Relaxed structures: amorphous Si0.9Ca0.1O1.9 on GaN

The learned potential PET-MAD made the insulator by melting and quenching. DFT then relaxed each cell, the stacks only partly.

A periodic stack with two interfaces, and hydrogen caps where the channel is cut (Ca4Ga120H18N120O87Si37), relaxed in r2SCAN:
386
Lattice="9.5674 5.5237 0 -9.5674 5.5237 0 0 0 46.3572" pbc="T T T"
Ga 1.53 2.852 0
Ga -6.351 5.58 0.046
Ga -3.128 5.557 0.012
Ga 6.416 5.554 0.042
Ga 0.013 0.045 0.056
Ga 4.733 2.807 0.089
Ga 3.212 5.576 0.139
N -0.049 7.492 0.498
N -0.019 1.876 0.65
N -4.738 4.62 0.611
N -1.516 4.644 0.628
N 3.16 7.452 0.598
N -3.183 1.858 0.656
N 3.131 1.909 0.67
N 4.831 4.635 0.683
N 7.977 4.649 0.67
N -7.941 4.693 0.701
N 1.615 4.68 0.694
N -3.249 7.395 0.669
Ga -0.009 7.383 2.529
Ga -3.185 1.843 2.596
Ga -0.005 1.847 2.589
Ga 3.174 1.85 2.604
Ga -7.969 4.615 2.615
Ga -4.773 4.604 2.578
Ga -1.576 4.605 2.572
Ga 1.59 4.608 2.609
Ga 4.797 4.604 2.628
Ga 7.973 4.606 2.603
Ga -3.195 7.368 2.604
Ga 3.183 7.387 2.58
N 0 0 3.237
N -4.784 2.762 3.237
N -1.595 2.762 3.237
N 1.595 2.762 3.237
N 4.784 2.762 3.237
N -6.378 5.524 3.237
N -3.189 5.524 3.237
N 0 5.524 3.237
N 3.189 5.524 3.237
N 6.378 5.524 3.237
N -1.595 8.286 3.237
N 1.595 8.286 3.237
Ga 0 0 5.194
Ga -4.784 2.762 5.194
Ga -1.595 2.762 5.194
Ga 1.595 2.762 5.194
Ga 4.784 2.762 5.194
Ga -6.378 5.524 5.194
Ga -3.189 5.524 5.194
Ga 0 5.524 5.194
Ga 3.189 5.524 5.194
Ga 6.378 5.524 5.194
Ga -1.595 8.286 5.194
Ga 1.595 8.286 5.194
N -3.189 1.841 5.835
N 0 1.841 5.835
N 3.189 1.841 5.835
N -7.973 4.603 5.835
N -4.784 4.603 5.835
N -1.595 4.603 5.835
N 1.595 4.603 5.835
N 4.784 4.603 5.835
N 7.973 4.603 5.835
N -3.189 7.365 5.835
N 0 7.365 5.835
N 3.189 7.365 5.835
Ga -3.189 1.841 7.792
Ga 0 1.841 7.792
Ga 3.189 1.841 7.792
Ga -7.973 4.603 7.792
Ga -4.784 4.603 7.792
Ga -1.595 4.603 7.792
Ga 1.595 4.603 7.792
Ga 4.784 4.603 7.792
Ga 7.973 4.603 7.792
Ga -3.189 7.365 7.792
Ga 0 7.365 7.792
Ga 3.189 7.365 7.792
N 0 0 8.432
N -4.784 2.762 8.432
N -1.595 2.762 8.432
N 1.595 2.762 8.432
N 4.784 2.762 8.432
N -6.378 5.524 8.432
N -3.189 5.524 8.432
N 0 5.524 8.432
N 3.189 5.524 8.432
N 6.378 5.524 8.432
N -1.595 8.286 8.432
N 1.595 8.286 8.432
Ga 0 0 10.389
Ga -4.784 2.762 10.389
Ga -1.595 2.762 10.389
Ga 1.595 2.762 10.389
Ga 4.784 2.762 10.389
Ga -6.378 5.524 10.389
Ga -3.189 5.524 10.389
Ga 0 5.524 10.389
Ga 3.189 5.524 10.389
Ga 6.378 5.524 10.389
Ga -1.595 8.286 10.389
Ga 1.595 8.286 10.389
N -3.189 1.841 11.029
N 0 1.841 11.029
N 3.189 1.841 11.029
N -7.973 4.603 11.029
N -4.784 4.603 11.029
N -1.595 4.603 11.029
N 1.595 4.603 11.029
N 4.784 4.603 11.029
N 7.973 4.603 11.029
N -3.189 7.365 11.029
N 0 7.365 11.029
N 3.189 7.365 11.029
H -3.189 1.841 12.049
H 0 1.841 12.049
H 3.189 1.841 12.049
H -7.973 4.603 12.049
H -1.595 4.603 12.049
H 4.784 4.603 12.049
H -3.189 7.365 12.049
H 0 7.365 12.049
H 3.189 7.365 12.049
H -3.189 1.841 16.009
H 0 1.841 16.009
H 3.189 1.841 16.009
H -7.973 4.603 16.009
H -1.595 4.603 16.009
H 4.784 4.603 16.009
H -3.189 7.365 16.009
H 0 7.365 16.009
H 3.189 7.365 16.009
N -3.189 1.841 17.029
N 0 1.841 17.029
N 3.189 1.841 17.029
N -7.973 4.603 17.029
N -4.784 4.603 17.029
N -1.595 4.603 17.029
N 1.595 4.603 17.029
N 4.784 4.603 17.029
N 7.973 4.603 17.029
N -3.189 7.365 17.029
N 0 7.365 17.029
N 3.189 7.365 17.029
Ga 0 0 17.669
Ga -4.784 2.762 17.669
Ga -1.595 2.762 17.669
Ga 1.595 2.762 17.669
Ga 4.784 2.762 17.669
Ga -6.378 5.524 17.669
Ga -3.189 5.524 17.669
Ga 0 5.524 17.669
Ga 3.189 5.524 17.669
Ga 6.378 5.524 17.669
Ga -1.595 8.286 17.669
Ga 1.595 8.286 17.669
N 0 0 19.626
N -4.784 2.762 19.626
N -1.595 2.762 19.626
N 1.595 2.762 19.626
N 4.784 2.762 19.626
N -6.378 5.524 19.626
N -3.189 5.524 19.626
N 0 5.524 19.626
N 3.189 5.524 19.626
N 6.378 5.524 19.626
N -1.595 8.286 19.626
N 1.595 8.286 19.626
Ga -3.189 1.841 20.266
Ga 0 1.841 20.266
Ga 3.189 1.841 20.266
Ga -7.973 4.603 20.266
Ga -4.784 4.603 20.266
Ga -1.595 4.603 20.266
Ga 1.595 4.603 20.266
Ga 4.784 4.603 20.266
Ga 7.973 4.603 20.266
Ga -3.189 7.365 20.266
Ga 0 7.365 20.266
Ga 3.189 7.365 20.266
N -3.189 1.841 22.223
N 0 1.841 22.223
N 3.189 1.841 22.223
N -7.973 4.603 22.223
N -4.784 4.603 22.223
N -1.595 4.603 22.223
N 1.595 4.603 22.223
N 4.784 4.603 22.223
N 7.973 4.603 22.223
N -3.189 7.365 22.223
N 0 7.365 22.223
N 3.189 7.365 22.223
Ga 0 0 22.863
Ga -4.784 2.762 22.863
Ga -1.595 2.762 22.863
Ga 1.595 2.762 22.863
Ga 4.784 2.762 22.863
Ga -6.378 5.524 22.863
Ga -3.189 5.524 22.863
Ga 0 5.524 22.863
Ga 3.189 5.524 22.863
Ga 6.378 5.524 22.863
Ga -1.595 8.286 22.863
Ga 1.595 8.286 22.863
N 0 0 24.82
N -4.784 2.762 24.82
N -1.595 2.762 24.82
N 1.595 2.762 24.82
N 4.784 2.762 24.82
N -6.378 5.524 24.82
N -3.189 5.524 24.82
N 0 5.524 24.82
N 3.189 5.524 24.82
N 6.378 5.524 24.82
N -1.595 8.286 24.82
N 1.595 8.286 24.82
Ga 1.58 4.607 25.422
Ga 3.187 7.36 25.426
Ga -0.003 1.824 25.517
Ga -7.964 4.615 25.463
Ga -4.789 4.604 25.457
Ga -1.591 4.582 25.465
Ga 4.796 4.581 25.478
Ga 7.968 4.605 25.5
Ga -6.365 7.368 25.471
Ga -3.2 7.366 25.451
Ga -0.005 7.363 25.453
Ga 6.386 7.352 25.471
N 1.534 4.601 27.329
N -1.591 4.487 27.39
N 4.796 4.516 27.425
N -7.914 4.591 27.426
N -4.805 4.551 27.417
N -3.206 7.318 27.352
N 3.18 7.321 27.381
N 6.365 7.291 27.425
N -6.362 7.351 27.401
N 0.014 7.37 27.409
N 0.008 1.734 27.529
N -1.611 10.11 27.481
Ga 3.145 5.418 27.932
Ga 4.785 8.239 27.941
Ga 1.615 8.272 27.907
Ga 1.602 2.756 27.98
Ga -3.186 5.461 27.962
Ga -0.032 5.487 28.047
Ga -1.623 8.25 28.045
Ga -1.613 2.67 28.147
Ga -6.344 5.543 28.1
Ga 6.353 5.458 28.126
Ga -4.76 8.203 28.153
Ga 0.032 10.901 28.188
O 1.917 3.319 29.65
O 3.313 5.564 29.722
O -3.081 5.477 29.759
O -0.407 5.725 29.797
O 4.75 7.84 29.842
O -1.907 7.94 29.801
O 0.169 9.942 29.793
O -1.856 2.18 29.913
O -6.219 5.744 29.919
O 5.983 5.393 30.044
O -4.695 7.961 30.014
Si -1.827 6.357 30.276
O 2.342 8.578 30.345
Si 4.623 6.167 30.354
Si -5.523 6.846 30.869
Si 0.925 9.229 31.017
Si 3.739 8.265 31.119
O 0.425 1.945 31.217
Si 1.696 2.932 31.162
Si -1.146 2.362 31.329
O 0.319 7.886 31.658
O 2.98 2.192 31.768
O -1.183 3.936 31.785
O 4.04 6.753 31.798
O -2 6.569 31.858
Ca -3.162 8.905 31.969
O -4.67 6.241 32.14
O -5.34 3.783 32.157
O 1.436 4.219 32.173
O 1.343 10.248 32.171
O -1.58 1.516 32.67
Si -0.806 7.305 32.715
Si -0.072 4.41 32.865
Si -5.07 5.035 33.159
O -0.105 5.934 33.328
O -1.543 8.516 33.383
Ca 3.075 5.345 33.584
O 5.26 4.521 33.666
Si -8.049 4.982 33.769
Si -0.645 1.74 34.027
O -0.112 3.297 34.046
O -6.453 5.317 33.953
O 0.628 0.759 34.116
O -3.864 4.572 34.124
O 1.06 9.222 34.605
O 2.301 6.903 34.721
O -1.538 1.54 35.323
Si 5.444 4.602 35.254
Si 1.216 7.8 35.421
O -0.254 7.095 35.606
Si -3.487 4.581 35.722
O 5.665 6.107 35.839
O 3.967 4.138 35.863
O -2.022 5.21 35.908
O -2.963 9.205 35.938
O -4.619 5.565 36.316
Si -2.754 1.593 36.367
O -3.42 3.083 36.377
Si -1.058 6.243 36.704
O -7.175 4.985 36.929
O 3.104 1.899 37.004
O 1.498 8.159 36.975
Si -5.91 5.909 37.234
Si 3.586 3.41 37.294
Si -2.929 8.623 37.44
O -2.073 7.266 37.506
O -0.053 10.35 37.612
O -0.059 5.375 37.662
Si 1.376 9.56 37.74
O 7.458 6.586 37.786
O 5.08 3.141 37.991
O 2.455 4.344 37.993
Si 8.277 5.355 38.495
O -2.329 9.614 38.608
Si 1.148 5.048 38.726
O -5.468 5.537 38.703
O 1.637 9.161 39.28
O 1.514 6.454 39.421
O 0.657 3.977 39.86
O 8.732 5.655 40.019
Si -4.618 5.356 40.052
O -3.41 6.364 40.124
O 1.645 0.988 40.184
Si 1.376 7.863 40.243
O 3.673 2.738 40.324
O -4.29 3.754 40.287
Ca -3.783 8.485 40.417
O -1.779 3.576 40.592
O -0.221 8.067 40.719
Si 0.35 0.583 41.041
Si -6.589 7.019 40.972
Si -0.261 3.497 41.098
O -5.727 5.658 41.209
Si -3.162 3.486 41.389
O 2.308 7.862 41.502
O -0.1 1.992 41.691
Si -0.983 8.14 42.12
O -3.294 2.073 42.239
O -2.09 9.421 42.178
O 0.761 10.544 42.198
O -1.791 6.793 42.349
O -0.074 4.423 42.415
O 2.675 1.833 42.581
O -3.252 4.576 42.584
O 5.116 4.383 42.797
O 2.428 4.604 42.864
O -4.253 7.008 43.02
Si -2.943 6.036 43.166
Ca 2.947 7.363 43.389
O -0.089 8.424 43.419
Si 6.615 4.372 43.492
Si 0.956 4.436 43.645
Si -5.747 7.005 43.636
Si 3.77 4.353 43.7
Si 0.741 9.813 43.666
Si -3.143 2.015 43.858
O 6.647 5.879 44.248
O -1.905 2.747 44.536
O 0.728 5.774 44.545
O 4.999 8.008 44.505
O 1.971 9.081 44.523
O 3.903 2.935 44.573
O 1.041 3.159 44.619
O -6.018 5.818 44.633
O -0.029 10.831 44.626
O 3.773 5.574 44.735
O -2.526 5.912 44.704
O -2.75 8.939 44.76
Ga -4.757 2.783 46.339
Ga -1.576 2.808 46.329
Ga 0.051 5.618 46.266
Ga -1.737 8.373 46.28
Ga 1.589 8.447 46.301

A periodic stack with two interfaces, and hydrogen caps where the channel is cut (Ca4Ga120H18N120O87Si37), relaxed in r2SCAN:
386
Lattice="9.5674 5.5237 0 -9.5674 5.5237 0 0 0 47.3267" pbc="T T T"
Ga -0.003 5.406 0.03
Ga 3.194 5.543 0.059
Ga -4.791 8.274 0.075
Ga 1.633 2.755 0.246
Ga 1.613 8.234 0.313
N -0.023 1.865 0.65
N -4.77 4.606 0.557
N -1.671 4.591 0.644
N 4.793 4.621 0.613
N 0.023 7.279 0.631
N 6.399 7.29 0.571
N -1.572 10.099 0.569
N 1.583 10.116 0.576
N 1.622 4.606 0.729
N -3.162 7.434 0.695
N 3.243 7.401 0.71
N -6.37 7.32 0.757
Ga -4.777 4.605 2.548
Ga 7.964 4.598 2.541
Ga -0.016 1.845 2.614
Ga -7.973 4.624 2.6
Ga -1.615 4.598 2.594
Ga 1.599 4.613 2.645
Ga 4.795 4.608 2.572
Ga -0.018 7.347 2.619
Ga 6.381 7.344 2.552
Ga -3.185 7.375 2.606
Ga -6.366 7.357 2.656
Ga 3.213 7.365 2.65
N 0 0 3.237
N -4.784 2.762 3.237
N -1.595 2.762 3.237
N 1.595 2.762 3.237
N 4.784 2.762 3.237
N -6.378 5.524 3.237
N -3.189 5.524 3.237
N 0 5.524 3.237
N 3.189 5.524 3.237
N 6.378 5.524 3.237
N -1.595 8.286 3.237
N 1.595 8.286 3.237
Ga 0 0 5.194
Ga -4.784 2.762 5.194
Ga -1.595 2.762 5.194
Ga 1.595 2.762 5.194
Ga 4.784 2.762 5.194
Ga -6.378 5.524 5.194
Ga -3.189 5.524 5.194
Ga 0 5.524 5.194
Ga 3.189 5.524 5.194
Ga 6.378 5.524 5.194
Ga -1.595 8.286 5.194
Ga 1.595 8.286 5.194
N -3.189 1.841 5.835
N 0 1.841 5.835
N 3.189 1.841 5.835
N -7.973 4.603 5.835
N -4.784 4.603 5.835
N -1.595 4.603 5.835
N 1.595 4.603 5.835
N 4.784 4.603 5.835
N 7.973 4.603 5.835
N -3.189 7.365 5.835
N 0 7.365 5.835
N 3.189 7.365 5.835
Ga -3.189 1.841 7.791
Ga 0 1.841 7.791
Ga 3.189 1.841 7.791
Ga -7.973 4.603 7.791
Ga -4.784 4.603 7.791
Ga -1.595 4.603 7.791
Ga 1.595 4.603 7.791
Ga 4.784 4.603 7.791
Ga 7.973 4.603 7.791
Ga -3.189 7.365 7.791
Ga 0 7.365 7.791
Ga 3.189 7.365 7.791
N 0 0 8.432
N -4.784 2.762 8.432
N -1.595 2.762 8.432
N 1.595 2.762 8.432
N 4.784 2.762 8.432
N -6.378 5.524 8.432
N -3.189 5.524 8.432
N 0 5.524 8.432
N 3.189 5.524 8.432
N 6.378 5.524 8.432
N -1.595 8.286 8.432
N 1.595 8.286 8.432
Ga 0 0 10.389
Ga -4.784 2.762 10.389
Ga -1.595 2.762 10.389
Ga 1.595 2.762 10.389
Ga 4.784 2.762 10.389
Ga -6.378 5.524 10.389
Ga -3.189 5.524 10.389
Ga 0 5.524 10.389
Ga 3.189 5.524 10.389
Ga 6.378 5.524 10.389
Ga -1.595 8.286 10.389
Ga 1.595 8.286 10.389
N -3.189 1.841 11.029
N 0 1.841 11.029
N 3.189 1.841 11.029
N -7.973 4.603 11.029
N -4.784 4.603 11.029
N -1.595 4.603 11.029
N 1.595 4.603 11.029
N 4.784 4.603 11.029
N 7.973 4.603 11.029
N -3.189 7.365 11.029
N 0 7.365 11.029
N 3.189 7.365 11.029
H -3.189 1.841 12.049
H 0 1.841 12.049
H 3.189 1.841 12.049
H -7.973 4.603 12.049
H -1.595 4.603 12.049
H 4.784 4.603 12.049
H -3.189 7.365 12.049
H 0 7.365 12.049
H 3.189 7.365 12.049
H -3.189 1.841 16.009
H 0 1.841 16.009
H 3.189 1.841 16.009
H -7.973 4.603 16.009
H -1.595 4.603 16.009
H 4.784 4.603 16.009
H -3.189 7.365 16.009
H 0 7.365 16.009
H 3.189 7.365 16.009
N -3.189 1.841 17.029
N 0 1.841 17.029
N 3.189 1.841 17.029
N -7.973 4.603 17.029
N -4.784 4.603 17.029
N -1.595 4.603 17.029
N 1.595 4.603 17.029
N 4.784 4.603 17.029
N 7.973 4.603 17.029
N -3.189 7.365 17.029
N 0 7.365 17.029
N 3.189 7.365 17.029
Ga 0 0 17.669
Ga -4.784 2.762 17.669
Ga -1.595 2.762 17.669
Ga 1.595 2.762 17.669
Ga 4.784 2.762 17.669
Ga -6.378 5.524 17.669
Ga -3.189 5.524 17.669
Ga 0 5.524 17.669
Ga 3.189 5.524 17.669
Ga 6.378 5.524 17.669
Ga -1.595 8.286 17.669
Ga 1.595 8.286 17.669
N 0 0 19.626
N -4.784 2.762 19.626
N -1.595 2.762 19.626
N 1.595 2.762 19.626
N 4.784 2.762 19.626
N -6.378 5.524 19.626
N -3.189 5.524 19.626
N 0 5.524 19.626
N 3.189 5.524 19.626
N 6.378 5.524 19.626
N -1.595 8.286 19.626
N 1.595 8.286 19.626
Ga -3.189 1.841 20.266
Ga 0 1.841 20.266
Ga 3.189 1.841 20.266
Ga -7.973 4.603 20.266
Ga -4.784 4.603 20.266
Ga -1.595 4.603 20.266
Ga 1.595 4.603 20.266
Ga 4.784 4.603 20.266
Ga 7.973 4.603 20.266
Ga -3.189 7.365 20.266
Ga 0 7.365 20.266
Ga 3.189 7.365 20.266
N -3.189 1.841 22.223
N 0 1.841 22.223
N 3.189 1.841 22.223
N -7.973 4.603 22.223
N -4.784 4.603 22.223
N -1.595 4.603 22.223
N 1.595 4.603 22.223
N 4.784 4.603 22.223
N 7.973 4.603 22.223
N -3.189 7.365 22.223
N 0 7.365 22.223
N 3.189 7.365 22.223
Ga 0 0 22.863
Ga -4.784 2.762 22.863
Ga -1.595 2.762 22.863
Ga 1.595 2.762 22.863
Ga 4.784 2.762 22.863
Ga -6.378 5.524 22.863
Ga -3.189 5.524 22.863
Ga 0 5.524 22.863
Ga 3.189 5.524 22.863
Ga 6.378 5.524 22.863
Ga -1.595 8.286 22.863
Ga 1.595 8.286 22.863
N 0 0 24.82
N -4.784 2.762 24.82
N -1.595 2.762 24.82
N 1.595 2.762 24.82
N 4.784 2.762 24.82
N -6.378 5.524 24.82
N -3.189 5.524 24.82
N 0 5.524 24.82
N 3.189 5.524 24.82
N 6.378 5.524 24.82
N -1.595 8.286 24.82
N 1.595 8.286 24.82
Ga -7.964 4.598 25.439
Ga 7.967 4.604 25.44
Ga -6.364 7.358 25.439
Ga -0.002 7.364 25.446
Ga -0.023 1.845 25.456
Ga -4.784 4.606 25.503
Ga -1.598 4.607 25.519
Ga 1.585 4.628 25.468
Ga 4.789 4.605 25.495
Ga -3.193 7.35 25.516
Ga 3.196 7.375 25.466
Ga 6.378 7.358 25.493
N -7.957 4.593 27.337
N -0.025 1.866 27.439
N 3.189 1.861 27.38
N -4.809 4.625 27.436
N 4.784 4.608 27.443
N 7.974 4.606 27.353
N 6.38 7.334 27.42
N -0.021 7.368 27.352
N 3.194 7.379 27.39
N -1.6 4.612 27.461
N 1.557 4.634 27.466
N -3.202 7.347 27.514
Ga 1.593 2.772 27.795
Ga 3.196 5.559 28.049
Ga -1.586 8.31 27.962
Ga 1.594 8.289 27.985
Ga 0.014 11.018 27.955
Ga 4.76 2.775 28.111
Ga -6.409 5.528 28.064
Ga 6.403 5.511 28.096
Ga -0.056 5.576 28.145
Ga 4.773 8.279 28.086
Ga -1.637 2.767 28.152
Ga -3.213 5.48 28.217
O 0.12 10.964 29.733
O 3.085 5.75 29.82
O -6.783 5.823 29.807
O 1.341 8.214 29.771
O 4.475 2.681 29.889
O -4.575 2.771 29.869
O -1.891 2.851 29.948
O 6.653 5.095 29.862
O -0.204 6.043 29.936
O -1.318 8.459 29.891
O -3.292 5.098 30.001
Si 0.059 7.54 30.437
Si -3.28 3.532 30.483
Si -8.138 5.686 30.632
Si -2.158 9.623 30.835
O 1.591 3.93 31.035
Si 2.743 5.09 31.201
Si 4.798 3.014 31.408
O 1.054 1.473 31.51
O -3.193 8.718 31.688
O 1.545 10.064 31.777
O 4.047 4.393 31.879
O 0.021 7.915 32.038
O -1.156 10.219 31.968
O -3.408 3.329 32.119
Si 1.053 2.9 32.16
O 2.126 6.162 32.265
O -5.304 7.412 32.48
Si 0.209 9.496 32.451
O -0.374 3.315 32.809
O 2.04 2.948 33.47
Si -3.577 3.678 33.653
Si 3.447 2.241 33.82
Si 1.759 6.145 33.821
O -4.938 4.503 33.938
O 0.427 9.802 34.03
Si -0.672 4.193 34.125
O -2.265 4.538 34.139
O 0.316 5.478 34.164
O 1.742 7.607 34.491
O 2.994 5.448 34.57
O -3.75 2.423 34.721
O -6.443 6.47 34.721
O 4.313 3.184 34.829
Si 1.299 8.996 35.109
Si -5.693 5.144 35.201
Si 4.137 4.676 35.348
O 5.6 5.4 35.29
O -0.421 3.353 35.513
O -6.953 4.212 35.73
Si 5.95 6.857 35.893
O -1.991 6.709 36.1
O -4.524 5.497 36.316
O 0.123 8.791 36.262
O -2.088 1.492 36.468
Si -1.331 2.957 36.787
O 3.635 4.744 36.913
Si -3.015 5.657 36.896
Si -0.872 7.642 36.85
O -2.379 4.173 37.079
O 5.028 6.938 37.268
O 0.1 6.599 37.61
Si 3.883 5.982 37.935
O -1.713 8.565 37.931
Ca 9.228 5.7 37.958
O -0.465 2.518 38.053
O 2.634 6.977 38.195
O -3.076 6.35 38.393
O -7.941 6.087 38.649
Si 1.144 6.91 38.829
O 3.322 2.517 39.05
Si -2.58 7.731 39.057
Ca 1.055 3.499 39.273
O 4.136 5.146 39.337
Si -6.702 6.46 39.539
O 0.722 8.359 39.511
O -3.732 8.735 39.5
O -5.45 5.422 39.653
Si 4.322 3.596 39.812
O 1.006 5.689 39.838
O -1.609 7.512 40.34
O -4.069 3.251 40.581
Si -0.368 8.515 40.738
O -0.964 10.073 40.767
O -2.185 1.305 40.914
Si -4.98 4.597 40.986
O -7.149 6.745 41.087
O 3.991 3.376 41.381
Si -2.951 2.598 41.532
O 1.382 3.546 41.53
Si 7.76 5.497 41.798
O -3.9 5.563 41.824
Si 2.618 2.614 41.897
O -1.929 3.848 41.945
O -6.153 4.166 41.924
Ca 0.805 5.778 42.026
O 0.273 8.095 42.12
O 6.481 4.831 42.491
Si -2.722 5.034 42.781
O 6.027 7.53 42.974
O 8.657 5.946 43.077
O 2.639 6.839 43.164
Ca 2.011 8.945 43.214
O 2.916 2.116 43.431
O -1.762 6.218 43.361
O 0.034 2.594 43.91
Si 5.879 4.359 43.947
O 1.693 4.651 43.894
O 4.318 4.798 43.88
O -3.274 8.309 43.901
O -3.265 4.255 44.104
Si 2.996 5.672 44.161
Si -0.766 1.278 44.421
Si -3.458 2.704 44.432
Si -2.332 7.197 44.599
Si 0.806 3.681 44.781
Si 3.177 1.882 44.977
O -2.061 2.087 45.206
O 6.481 5.047 45.31
O -0.033 0.362 45.498
O -6.526 5.874 45.478
O -1.161 7.918 45.477
O 4.9 8.049 45.459
O 4.377 2.693 45.642
O -3.163 6.244 45.593
O 1.843 2.741 45.691
O 2.803 6.061 45.715
O -0.17 4.458 45.775
Ga 6.387 5.432 47.117
Ga -1.552 8.25 47.246
Ga -0.019 0.027 47.282
Ga -1.616 2.76 47.318
Ga -6.367 5.538 47.284
Ga -3.194 5.624 47.281
Ga 4.819 8.262 47.279
